Relaxed surfaces of WB (I41/amd)

Miller indices refer to the conventional cell with roughly a = 3.1 Å, c = 16.9 Å. A slab's termination, or an adsorbate's site, needn't be the most stable one. Unless it was free, the lattice is the bulk crystal's, which may come from another functional.

A (001) slab (4 B and 4 W atoms), relaxed in r2SCAN:
8
Lattice="3.1293 0 0 0 3.1293 0 0 0 22.1304" pbc="T T F"
B 1.565 2.347 7.585
W 0 0.782 8.031
W 1.565 2.347 9.869
B 0 0.782 10.517
B 1.565 0.782 11.613
W 0 2.347 12.262
W 1.565 0.782 14.099
B 0 2.347 14.545

A (001) slab with CO added as an adsorbate (16 B, 1 C, 1 O and 16 W atoms), relaxed in r2SCAN with the first 16 atoms held:
34
Lattice="6.2586 0 0 0 6.2586 0 0 0 22.1304" pbc="T T F"
B 1.565 2.347 6.335
B 4.694 2.347 6.335
B 1.565 5.476 6.335
B 4.694 5.476 6.335
W 0 0.782 6.781
W 3.129 0.782 6.781
W 0 3.912 6.781
W 3.129 3.912 6.781
W 1.565 2.347 8.619
W 4.694 2.347 8.619
W 1.565 5.476 8.619
W 4.694 5.476 8.619
B 0 0.782 9.267
B 3.129 0.782 9.267
B 0 3.912 9.267
B 3.129 3.912 9.267
B 1.565 0.782 10.346
B 1.565 3.912 10.325
B 4.694 0.782 10.389
B 4.694 3.912 10.368
W 0.03 2.36 11.015
W 3.099 2.36 11.015
W 0.03 5.463 11.015
W 3.099 5.463 11.015
W 1.565 0.782 12.82
W 4.694 3.912 12.816
W 4.694 0.782 12.873
W 1.565 3.912 13.049
B 3.147 2.331 13.3
B 6.241 2.331 13.3
B 3.147 5.492 13.3
B 6.241 5.492 13.3
C 1.565 3.913 15.06
O 1.565 3.912 16.202

A (001) slab (16 B and 16 W atoms), relaxed in HSE06+D4 with the first 16 atoms held:
32
Lattice="6.2586 0 0 0 6.2586 0 0 0 22.1304" pbc="T T F"
B 1.565 2.347 6.335
B 4.694 2.347 6.335
B 1.565 5.476 6.335
B 4.694 5.476 6.335
W 0 0.782 6.781
W 3.129 0.782 6.781
W 0 3.912 6.781
W 3.129 3.912 6.781
W 1.565 2.347 8.619
W 4.694 2.347 8.619
W 1.565 5.476 8.619
W 4.694 5.476 8.619
B 0 0.782 9.267
B 3.129 0.782 9.267
B 0 3.912 9.267
B 3.129 3.912 9.267
B 1.565 0.782 10.338
B 4.694 0.782 10.338
B 1.565 3.912 10.338
B 4.694 3.912 10.338
W 0 2.347 10.974
W 3.129 2.347 10.974
W 0 5.476 10.974
W 3.129 5.476 10.974
W 1.565 0.782 12.794
W 4.694 0.782 12.794
W 1.565 3.912 12.794
W 4.694 3.912 12.794
B 0 2.347 13.221
B 3.129 2.347 13.221
B 0 5.476 13.221
B 3.129 5.476 13.221

A (001) slab with CO added as an adsorbate (16 B, 1 C, 1 O and 16 W atoms), relaxed in HSE06+D4 with the first 16 atoms held:
34
Lattice="6.2586 0 0 0 6.2586 0 0 0 22.1304" pbc="T T F"
B 1.565 2.347 6.335
B 4.694 2.347 6.335
B 1.565 5.476 6.335
B 4.694 5.476 6.335
W 0 0.782 6.781
W 3.129 0.782 6.781
W 0 3.912 6.781
W 3.129 3.912 6.781
W 1.565 2.347 8.619
W 4.694 2.347 8.619
W 1.565 5.476 8.619
W 4.694 5.476 8.619
B 0 0.782 9.267
B 3.129 0.782 9.267
B 0 3.912 9.267
B 3.129 3.912 9.267
B 1.565 0.782 10.324
B 1.565 3.912 10.303
B 4.694 3.912 10.346
B 4.694 0.782 10.369
W 0.03 2.361 10.978
W 3.099 2.361 10.978
W 0.03 5.463 10.978
W 3.099 5.463 10.978
W 1.565 0.782 12.77
W 4.694 0.782 12.824
W 4.694 3.912 12.764
W 1.565 3.912 12.973
B 3.144 2.334 13.229
B 6.244 2.334 13.229
B 3.144 5.49 13.229
B 6.244 5.49 13.229
C 1.565 3.913 14.986
O 1.565 3.912 16.121
